Relaxed point defects in Zr3InN (Cmcm)

Each is one defect in a periodic cell, named by the atoms that it adds and removes. Nearby atoms may have rearranged, and its site needn't be the most stable one. Unless it was free, the lattice is the bulk crystal's, which may come from another functional.

One interstitial He atom (HeIn4N4Zr12), relaxed in r2SCAN with the lattice free:
21
Lattice="-1.6887 -6.033 -0.0068 -6.7632 0.0023 -0.0027 10.1414 -0.013 -9.2171" pbc="T T T"
N 1.726 -5.997 -9.178
N 5.105 -5.987 -9.16
Zr 5.105 -1.398 -8.805
Zr 8.48 -1.399 -8.831
In 3.394 -3.054 -6.994
Zr 1.732 -5.577 -6.862
Zr 5.103 -5.52 -6.882
In 0.058 -3.021 -6.89
Zr -1.584 -1.399 -4.943
Zr 1.655 -1.36 -4.916
N -1.646 -5.958 -4.562
N 1.721 -6.017 -4.54
He 3.431 -2.515 -4.449
Zr -3.348 -4.585 -4.204
Zr 0.043 -4.491 -4.232
In -5.039 -2.913 -2.227
In -1.643 -2.922 -2.231
Zr 0.025 -0.397 -2.248
Zr -3.336 -0.349 -2.227
Zr -6.733 -4.547 -0.332
Zr -3.336 -4.526 -0.298
